Relaxed surfaces of Hf3Te2 (I4/mmm)

Miller indices refer to the conventional cell with roughly a = 3.7 Å, c = 17.8 Å. A slab's termination, or an adsorbate's site, needn't be the most stable one. Unless it was free, the lattice is the bulk crystal's, which may come from another functional.

A (001) slab (6 Hf and 4 Te atoms), relaxed in r2SCAN+rVV10:
10
Lattice="3.6832 0 0 0 3.6832 0 0 0 30.1743" pbc="T T F"
Te 0 0 7.499
Hf 1.842 1.842 8.83
Hf 0 0 10.52
Hf 1.842 1.842 12.228
Te 0 0 13.543
Te 1.842 1.842 16.631
Hf 0 0 17.947
Hf 1.842 1.842 19.654
Hf 0 0 21.344
Te 1.842 1.842 22.675
